Relaxed surfaces of CaNiSi2O6 (C2/c)

Miller indices refer to the conventional cell with roughly a = 9.7 Å, b = 8.9 Å, c = 5.2 Å, beta = 105.9°. A slab's termination, or an adsorbate's site, needn't be the most stable one. Unless it was free, the lattice is the bulk crystal's, which may come from another functional.

A (110) slab (8 Ca, 8 Ni, 48 O and 16 Si atoms), relaxed in r2SCAN+U:
80
Lattice="5.2398 0 0 -2.5603 12.9292 0 0 0 29.3703" pbc="T T F"
O 0.559 5.803 7.911
O 1.899 12.268 7.911
O 0.909 1.42 8.909
O 2.248 7.884 8.909
Si 4.775 0.463 8.97
Si 0.874 6.928 8.97
O 3.622 1.661 9.134
O -0.279 8.125 9.134
Ca 0.107 4.042 9.258
Ca 1.447 10.507 9.258
Si 2.182 1.754 9.924
Si 3.521 8.219 9.924
O 1.971 3.308 10.353
O 0.943 6.041 10.353
O -1.93 9.773 10.353
O 2.283 12.506 10.353
Ni 2.566 5.199 11.043
Ni -1.334 11.664 11.043
O 2.156 0.648 11.135
O 3.496 7.112 11.135
O 4.337 4.443 11.576
O 0.437 10.907 11.576
Ni -0.023 6.371 12.042
Ni 1.317 12.835 12.042
O 4.63 1.797 12.182
O 0.73 8.262 12.182
Si 4.329 3.268 12.681
Si 0.429 9.732 12.681
O 1.74 5.556 12.849
O -2.16 12.02 12.849
Ca 1.305 1.202 13.265
Ca 2.645 7.667 13.266
O 2.901 3.267 13.55
O -0.999 9.731 13.55
O 0.294 3.534 13.83
O 1.634 9.998 13.83
O -0.8 6.384 13.92
O 0.54 12.849 13.919
Si 1.712 4.389 13.952
Si 3.052 10.853 13.952
Si 3.409 0.324 15.419
Si -0.492 6.788 15.419
O 4.826 1.179 15.54
O 2.021 4.793 15.451
O 0.926 7.643 15.541
O -1.879 11.257 15.451
O 2.219 1.446 15.82
O 3.559 7.91 15.82
Ca 3.815 3.51 16.105
Ca -0.084 9.975 16.105
O -0.519 5.621 16.521
O 0.821 12.086 16.521
Si 0.792 1.445 16.689
Si 2.131 7.909 16.689
O 0.491 2.915 17.189
O 1.83 9.38 17.189
Ni 1.244 4.806 17.329
Ni 2.584 11.271 17.329
O 0.784 0.27 17.794
O 2.123 6.734 17.795
O 2.964 4.064 18.235
O -0.935 10.529 18.235
Ni 3.894 5.978 18.327
Ni -0.006 12.442 18.327
O 3.15 1.404 19.018
O 0.278 5.136 19.017
O -0.75 7.869 19.017
O 1.618 11.601 19.017
Si 2.938 2.958 19.447
Si -0.961 9.423 19.447
Ca 5.013 0.67 20.112
Ca 1.113 7.134 20.112
O 1.499 3.051 20.236
O 2.839 9.516 20.237
Si 0.346 4.249 20.4
Si 1.686 10.714 20.4
O 4.211 3.293 20.461
O 0.312 9.757 20.461
O 0.661 5.374 21.46
O 2.001 11.838 21.459

A (110) slab (8 Ca, 8 Ni, 48 O and 16 Si atoms), relaxed in r2SCAN+U:
80
Lattice="5.2398 0 0 -2.5603 12.9292 0 0 0 27.5546" pbc="T T F"
O 1.92 5.283 7.501
O -1.98 11.748 7.501
O 1.974 2.484 8.004
O 3.314 8.948 8.004
Ni 1.327 0.501 8.074
Ni 2.667 6.965 8.074
Si 1.766 4.026 8.445
Si 3.105 10.49 8.445
O -0.87 6.379 8.776
O 0.469 12.844 8.775
O 0.327 4.021 9.33
O 1.666 10.485 9.33
Ca 3.819 1.928 9.356
Ca -0.081 8.393 9.355
O 2.971 4.208 9.671
O -0.929 10.672 9.671
O 0.473 0.68 9.848
Si -0.862 5.124 9.76
O 1.813 7.144 9.848
Si 0.477 11.589 9.76
Si 0.826 1.09 11.347
O -0.571 5.467 11.293
Si 2.166 7.554 11.347
O 0.768 11.931 11.293
O 2.256 1.946 11.397
O -1.644 8.411 11.397
O -0.376 2.215 11.677
O 0.963 8.68 11.677
Ca 1.334 4.325 11.8
Ca 2.674 10.789 11.8
O 2.178 6.394 12.454
O -1.722 12.859 12.454
Si 3.454 2.198 12.568
Si -0.446 8.663 12.568
O 3.148 3.657 13.112
O -0.752 10.122 13.112
Ni 3.929 5.558 13.192
Ni 0.029 12.022 13.192
O 3.455 0.975 13.604
O -0.445 7.44 13.604
O 0.445 4.788 13.95
O 1.785 11.253 13.95
Ni -0.029 0.206 14.363
O 0.752 2.107 14.443
Ni 1.311 6.671 14.363
O 2.092 8.571 14.443
Si 0.446 3.565 14.986
Si 1.786 10.03 14.986
O 3.062 5.834 15.101
O -0.838 12.299 15.101
Ca 2.566 1.439 15.755
Ca -1.334 7.904 15.755
O 4.276 3.548 15.878
O 0.376 10.013 15.878
O 1.644 3.817 16.158
Si 3.074 4.674 16.208
O 2.984 10.282 16.158
Si -0.826 11.139 16.208
O 4.472 0.297 16.262
O 0.571 6.761 16.262
O 3.427 5.084 17.707
O -0.473 11.548 17.707
Si 4.762 0.64 17.794
Si 0.862 7.104 17.794
O 0.929 1.556 17.884
O 2.268 8.021 17.884
O 3.574 1.743 18.225
Ca 0.081 3.835 18.199
O -0.327 8.207 18.225
Ca 1.421 10.3 18.199
O 0.87 5.849 18.779
O 2.21 12.314 18.779
Si 2.134 1.738 19.11
Si 3.474 8.203 19.109
Ni 2.573 5.263 19.481
Ni -1.327 11.728 19.481
O 1.926 3.28 19.551
O 3.266 9.745 19.551
O 1.98 0.481 20.054
O 3.319 6.945 20.054

A (010) slab (8 Ca, 8 Ni, 48 O and 16 Si atoms), relaxed in r2SCAN+U:
80
Lattice="5.2398 0 0 -2.5603 9.3868 0 0 0 32.8214" pbc="T T F"
O 2.213 1.38 7.529
O -2.153 8.007 7.529
Ca 3.93 0 7.916
Si 1.737 2.041 8.868
Si -1.677 7.345 8.868
O 1.638 3.638 9.034
O 3.661 5.748 9.034
Ni 0.03 4.693 9.196
O 0.231 1.431 9.415
O -0.171 7.956 9.415
O 2.86 1.427 10.008
O 2.439 7.959 10.008
Si 4.332 1.963 10.548
Ni 2.65 4.693 10.547
Si 0.968 7.424 10.548
O -0.88 3.577 10.554
O 0.94 5.81 10.554
Ca 1.31 0 11.502
O 4.697 1.276 11.932
O 0.602 8.111 11.932
O 1.892 3.418 11.986
O 3.408 5.969 11.986
Ca 0.03 4.693 12.443
Ni 3.93 0 13.362
O 2.186 1.094 13.403
Si 2.194 2.701 13.368
Si 3.106 6.686 13.368
O -2.126 8.293 13.403
O 3.607 3.294 14.023
O 1.693 6.093 14.023
O 0.984 3.295 14.381
O -0.925 6.092 14.381
Ni 1.31 0 14.981
O 4.803 1.085 14.954
Si -0.424 2.69 15.027
Si 0.484 6.696 15.027
O 0.496 8.301 14.954
Ca 2.65 4.693 15.994
O 2.056 1.316 16.39
O -0.716 3.377 16.431
O 0.776 6.01 16.431
O -1.996 8.07 16.39
Ca 3.93 0 16.828
Si 1.764 2.003 17.795
Ni 0.03 4.693 17.84
Si -1.704 7.384 17.795
O 1.776 3.608 17.867
O 3.523 5.779 17.867
O 0.356 1.398 18.44
O -0.296 7.988 18.44
O 2.973 1.399 18.799
O 2.327 7.988 18.799
O -0.846 3.599 19.419
O 0.906 5.787 19.419
Si 4.386 1.993 19.453
Ni 2.65 4.693 19.46
Si 0.914 7.394 19.453
Ca 1.31 0 20.378
O 4.688 1.276 20.836
O 0.612 8.111 20.836
O 1.883 3.417 20.89
O 3.417 5.97 20.89
Ca 0.03 4.693 21.319
Ni 3.93 0 22.275
O 2.22 1.116 22.268
Si 2.248 2.731 22.273
Si 3.052 6.656 22.273
O -2.16 8.271 22.268
O 3.72 3.266 22.813
O 1.58 6.121 22.813
O 1.109 3.262 23.407
O -1.049 6.124 23.407
Ni 1.31 0 23.625
O 4.941 1.055 23.787
O 0.358 8.332 23.787
Si -0.397 2.652 23.954
Si 0.457 6.735 23.954
Ca 2.65 4.693 24.906
O -0.873 3.314 25.292
O 0.933 6.073 25.292

A (13-1) slab (20 Ca, 20 Ni, 120 O and 40 Si atoms), relaxed in r2SCAN+U:
200
Lattice="9.7297 0 0 4.1364 17.5795 0 0 0 26.7908" pbc="T T F"
O 3.315 8.576 6.628
O 10.248 17.365 6.628
O 3.083 1.107 7.506
O 4.5 3.973 7.515
O 10.016 9.897 7.506
O 11.432 12.763 7.514
Ca 5.233 1.67 7.565
O 9.347 4.69 7.626
Ca 12.166 10.461 7.565
O 6.551 13.479 7.627
O 5.276 6.899 7.67
Si 3.749 7.504 7.689
O 12.208 15.689 7.671
Si 10.682 16.294 7.689
Ca 10.374 2.751 7.951
O 2.843 6.131 8.01
Ca 7.578 11.541 7.95
O 9.776 14.922 8.012
Ni 6.047 4.953 8.284
Ni 3.25 13.742 8.284
Si 3.424 4.668 8.48
O 9.766 7.328 8.5
Ni 6.644 7.866 8.545
Si 10.357 13.458 8.48
O 6.969 16.117 8.5
Ni 13.577 16.655 8.545
Si 2.597 0.158 8.664
Si 9.114 5.785 8.739
Si 9.53 8.948 8.664
Si 6.317 14.574 8.74
O 6.807 3.19 8.919
O 4.009 11.979 8.919
O 1.01 0.443 8.965
O 7.483 6.122 8.982
O 7.943 9.233 8.965
O 4.686 14.911 8.982
O 2.244 3.757 9.054
O 3.468 8.377 9.124
O 9.177 12.547 9.054
O 10.402 17.168 9.124
O 4.456 5.097 9.831
O 11.39 13.886 9.831
O 3.514 0.502 10.045
O 9.226 2.468 10.005
O 10.447 9.292 10.045
O 6.429 11.258 10.004
Si 7.652 2.794 10.22
O 9.727 5.397 10.191
Si 4.854 11.584 10.219
O 6.929 14.187 10.192
O 5.799 8.213 10.33
O 12.732 17.002 10.33
Ca 1.635 6.944 10.445
Ca 8.569 15.733 10.445
Si 4.237 8.633 10.546
Si 11.171 17.424 10.546
Ni 0.992 3.754 10.785
Ni 7.924 12.544 10.785
O 6.927 1.451 10.887
O 4.129 10.24 10.887
Ni 0.325 0.726 10.971
Ni 7.258 9.515 10.971
O 4.274 2.871 11.208
Ca 6.781 6.301 11.204
O 11.207 11.661 11.209
Ca 3.984 15.09 11.204
Si 3.977 4.472 11.28
Si 10.91 13.262 11.28
Si 3.363 1.472 11.373
Si 10.295 10.262 11.373
O 1.83 1.956 11.532
O 7.492 3.902 11.472
O 8.763 10.746 11.532
O 4.695 12.691 11.472
O 2.477 4.906 11.569
O 3.46 7.777 11.63
O 9.41 13.696 11.569
O 10.393 16.567 11.63
O 8.324 7.907 11.721
O 5.527 16.697 11.721
O 5.016 5.078 12.418
O 11.949 13.868 12.418
O 4.05 0.799 12.649
O 10.983 9.588 12.649
O 9.912 3.846 12.705
O 10.615 6.817 12.693
O 7.115 12.636 12.705
O 7.819 15.607 12.693
O 9.094 0.93 12.767
O 6.297 9.719 12.767
Si 8.354 4.168 12.905
Si 9.079 7.185 12.921
Si 5.557 12.958 12.905
Si 6.282 15.974 12.921
Ca 5.842 2.276 13.01
Ca 3.046 11.066 13.011
O 8.156 5.802 13.152
O 5.359 14.592 13.152
Ni 2.426 8.011 13.339
Ni 9.359 16.801 13.339
Ni 1.71 5.072 13.452
Ni 8.643 13.861 13.452
O 5.711 7.28 13.639
O 12.643 16.07 13.639
Ca 1.091 2.017 13.78
Ca 8.024 10.806 13.78
Si 8.309 0.125 13.886
Si 4.787 5.898 13.869
Si 5.513 8.915 13.885
Si 11.72 14.688 13.869
O 7.569 3.363 14.024
O 4.772 12.153 14.024
O 6.751 0.447 14.086
O 2.883 3.494 14.142
O 3.251 6.265 14.098
O 3.955 9.237 14.086
O 9.816 12.284 14.142
O 10.184 15.055 14.098
O 8.85 8.005 14.373
O 6.054 16.794 14.373
O 5.542 5.175 15.069
O 12.475 13.965 15.069
O 10.406 5.306 15.161
O 11.389 8.177 15.221
O 7.609 14.095 15.161
O 8.592 16.967 15.222
O 9.171 0.392 15.319
O 5.103 2.337 15.259
O 6.374 9.181 15.319
O 12.036 11.127 15.259
Si 3.571 2.821 15.418
Si 10.504 11.611 15.418
Si 9.89 8.61 15.511
Si 7.093 17.4 15.511
O 2.66 1.422 15.582
Ca 7.085 6.782 15.587
O 9.593 10.211 15.582
Ca 4.289 15.572 15.587
Ni 6.608 3.567 15.82
Ni 3.811 12.357 15.819
O 9.737 2.843 15.904
O 6.939 11.632 15.903
Ni 5.942 0.539 16.006
Ni 3.145 9.329 16.006
Si 9.629 4.449 16.245
Si 6.832 13.239 16.245
Ca 2.501 6.139 16.346
Ca 9.434 14.929 16.346
O 8.068 4.87 16.461
O 5.271 13.66 16.46
Si 9.012 1.499 16.571
O 4.139 7.686 16.6
Si 6.214 10.288 16.571
O 11.073 16.476 16.599
O 3.419 3.791 16.746
O 10.352 12.581 16.746
O 7.437 1.825 16.786
O 4.64 10.615 16.786
O 9.41 7.986 16.96
O 6.613 16.776 16.96
O 4.689 0.536 17.737
O 10.398 4.706 17.667
O 11.622 9.326 17.737
O 7.601 13.494 17.667
O 5.923 3.85 17.825
O 6.383 6.961 17.809
O 3.127 12.64 17.825
O 13.316 15.751 17.809
O 9.857 1.103 17.871
O 7.059 9.893 17.871
Si 4.336 4.135 18.127
Si 4.753 7.298 18.052
Si 11.269 12.925 18.127
Si 11.686 16.088 18.051
Ni 7.222 5.217 18.246
Ni 4.426 14.007 18.245
O 4.1 5.755 18.291
Si 10.442 8.415 18.311
O 11.033 14.545 18.29
Si 7.646 17.205 18.31
Ni 7.819 8.13 18.506
Ni 5.023 16.92 18.507
Ca 6.289 1.542 18.84
O 11.023 6.951 18.781
Ca 3.492 10.331 18.84
O 8.226 15.74 18.779
Si 10.117 5.579 19.102
O 8.591 6.183 19.12
Si 7.32 14.368 19.101
O 5.794 14.973 19.12
Ca 1.7 2.622 19.226
O 4.519 8.393 19.165
Ca 8.633 11.413 19.226
O 11.452 17.183 19.164
O 2.434 0.319 19.277
O 3.85 3.186 19.285
O 9.367 9.11 19.276
O 10.783 11.976 19.285
O 10.551 4.507 20.162
O 7.755 13.298 20.162

A (111) slab (12 Ca, 12 Ni, 72 O and 24 Si atoms), relaxed in r2SCAN+U:
120
Lattice="10.3202 0 0 4.0208 11.6044 0 0 0 25.4757" pbc="T T F"
O 8.595 0.347 7.639
O 5.446 6.15 7.639
O 3.407 1.197 7.751
O 10.578 6.999 7.751
O 5.961 0.265 7.981
Ni 6.557 4.624 8.033
O 2.812 6.067 7.981
Ni 13.727 10.426 8.033
Si 7.357 1.042 8.333
O 7.3 2.669 8.321
Si 4.207 6.844 8.333
O 4.15 8.472 8.321
O 8.235 5.373 8.562
O 5.085 11.175 8.562
Si 4.515 0.661 8.715
O 0.944 2.354 8.679
Ca 3.035 3.238 8.688
Si 11.686 6.463 8.715
O 8.114 8.156 8.679
Ca 10.205 9.04 8.688
Ca 9.431 3.555 9.135
Ca 6.281 9.357 9.135
Si 1.091 0.942 9.413
Si 8.261 6.744 9.413
O 11.386 5.039 9.556
O 8.236 10.841 9.555
O 5.573 4.374 9.714
O 12.743 10.176 9.714
O 4.792 1.842 9.802
O 11.962 7.644 9.803
O 7.42 0.816 10.069
O 4.27 6.618 10.069
O 9.994 0.866 10.411
Ni 6.452 2.739 10.368
O 6.845 6.668 10.411
Ni 3.302 8.541 10.368
O 2.174 0.963 10.62
Si 5.543 5.719 10.564
O 9.344 6.766 10.62
Si 12.713 11.521 10.564
O 2.883 3.799 10.989
O 10.053 9.601 10.989
O 8.103 3.547 11.129
Si 11.826 4.593 11.104
O 4.953 9.349 11.129
Si 8.677 10.395 11.104
Ni 3.719 1.941 11.499
Ni 10.889 7.743 11.499
O 10.623 3.548 11.573
O 7.473 9.35 11.573
O 4.615 0.063 12.103
O 11.785 5.865 12.103
O 5.409 5.448 12.184
O 12.579 11.25 12.184
O 5.538 2.762 12.254
Si 9.147 3.695 12.313
O 12.708 8.564 12.254
Si 5.997 9.497 12.313
Ca 0.864 1.158 12.44
Ca 8.035 6.96 12.44
Ca 6.535 0.818 13.035
Ca 3.385 6.62 13.035
Si 5.422 4.083 13.162
O 9.032 5.017 13.222
Si 12.593 9.886 13.163
O 5.882 10.819 13.222
O 9.161 2.331 13.292
O 6.011 8.133 13.292
O 2.784 1.913 13.373
O 9.955 7.716 13.373
O 3.947 4.23 13.902
O 11.117 10.033 13.902
Ni 3.68 0.035 13.977
Ni 10.851 5.837 13.977
O 6.467 4.232 14.346
O 13.637 10.034 14.346
Si 2.743 3.185 14.371
Si 9.914 8.988 14.371
O 11.687 3.979 14.487
O 8.537 9.782 14.487
O 5.225 1.013 14.856
Si 9.027 2.059 14.912
O 12.396 6.815 14.856
Si 5.877 7.862 14.912
O 7.725 1.11 15.065
Ni 8.117 5.04 15.107
O 4.575 6.912 15.065
Ni 4.968 10.842 15.107
O 10.299 1.161 15.407
O 7.149 6.963 15.407
O 2.607 0.134 15.673
O 9.778 5.936 15.673
O 8.997 3.405 15.762
O 5.847 9.207 15.762
O 3.183 2.74 15.92
O 10.354 8.542 15.92
Si 6.308 1.034 16.063
Si 3.159 6.837 16.063
Ca 5.138 4.223 16.341
Ca 12.309 10.025 16.341
Si 2.884 1.315 16.761
Ca 11.535 4.541 16.787
O 3.306 5.424 16.797
Si 10.054 7.117 16.761
Ca 8.385 10.343 16.787
O 10.476 11.226 16.797
O 6.335 2.405 16.914
O 3.185 8.207 16.914
Si 10.362 0.934 17.143
Si 7.213 6.737 17.143
O 7.269 5.109 17.154
O 4.12 10.911 17.154
Ni 8.013 3.155 17.442
Ni 4.863 8.957 17.442
O 1.438 1.711 17.494
O 8.608 7.513 17.494
O 3.992 0.78 17.724
O 11.162 6.582 17.724
O 9.124 1.629 17.837
O 5.974 7.431 17.837
